Relaxed structures: Al(111) on SrF2(110) (fluorite structure)

The metal film is strained to fit the substrate, and the learned potential PET-MAD placed it. DFT then relaxed the substrate's upper half and the film's two nearest planes, with the rest of the film rigid.

The substrate's slab alone (30 F and 15 Sr atoms), relaxed in r2SCAN+rVV10:
45
Lattice="4.0753 5.7633 0 -8.1506 5.7633 0 0 0 29.4927" pbc="T T F"
F -6.113 4.409 5.5
F -2.037 4.409 5.5
F 2.038 4.409 5.5
F -6.112 7.124 5.502
F -2.037 7.124 5.502
F 2.039 7.124 5.502
Sr -0.001 0.003 5.627
Sr -4.076 5.767 5.627
Sr -0.001 5.767 5.627
F -0.001 1.444 7.546
Sr -2.04 2.885 7.472
Sr 2.035 2.885 7.472
F -4.076 4.322 7.543
F -0.001 4.322 7.543
F -4.076 7.207 7.546
F -0.001 7.207 7.546
Sr -2.04 8.648 7.472
F -4.076 10.085 7.543
Sr 0 0 9.581
F -2.038 1.441 9.581
F -6.113 4.322 9.581
F -2.038 4.322 9.581
F 2.038 4.322 9.581
Sr -4.075 5.763 9.581
Sr 0 5.763 9.581
F -6.113 7.204 9.581
F -2.038 7.204 9.581
F 0.001 1.443 11.617
F -4.075 4.322 11.615
F 0 4.322 11.615
F -4.074 7.207 11.617
F 0.001 7.207 11.617
F -4.075 10.085 11.615
Sr -2.038 2.882 11.688
Sr 2.038 2.882 11.688
Sr -2.038 8.646 11.688
Sr -4.077 5.761 13.537
Sr -0.002 5.761 13.537
Sr 4.073 5.761 13.537
F -6.113 4.403 13.659
F -2.037 4.403 13.659
F 2.038 4.403 13.659
F -6.112 7.117 13.654
F -2.036 7.117 13.654
F 2.039 7.117 13.654

The strained film alone (44 Al atoms), relaxed in r2SCAN+rVV10:
44
Lattice="4.0753 5.7633 0 -8.1506 5.7633 0 0 0 29.4927" pbc="T T F"
Al -3.312 2.899 15.749
Al -0.719 3.423 15.749
Al 1.874 3.947 15.749
Al -5.165 4.995 15.749
Al -2.571 5.518 15.749
Al 0.022 6.042 15.749
Al 2.615 6.566 15.749
Al -7.017 7.09 15.749
Al -4.424 7.614 15.749
Al -1.83 8.138 15.749
Al -3.683 10.234 15.749
Al -0.347 1.87 18.133
Al -4.793 3.441 18.133
Al -2.2 3.965 18.133
Al 0.394 4.489 18.133
Al 2.987 5.013 18.133
Al -6.646 5.537 18.133
Al -4.052 6.061 18.133
Al -1.459 6.585 18.133
Al 1.134 7.109 18.133
Al -5.905 8.157 18.133
Al -3.311 8.681 18.133
Al 0.032 0.331 20.525
Al -1.82 2.427 20.525
Al 0.773 2.951 20.525
Al -3.672 4.523 20.525
Al -1.079 5.047 20.525
Al 1.514 5.571 20.525
Al -5.525 6.619 20.525
Al -2.932 7.143 20.525
Al -0.338 7.667 20.525
Al -4.784 9.238 20.525
Al -2.191 9.762 20.525
Al -3.302 2.951 22.828
Al -0.709 3.475 22.828
Al 1.885 3.999 22.828
Al -5.154 5.047 22.828
Al -2.561 5.571 22.828
Al 0.032 6.095 22.828
Al 2.626 6.619 22.828
Al -7.007 7.143 22.828
Al -4.413 7.667 22.828
Al -1.82 8.19 22.828
Al -3.672 10.286 22.828
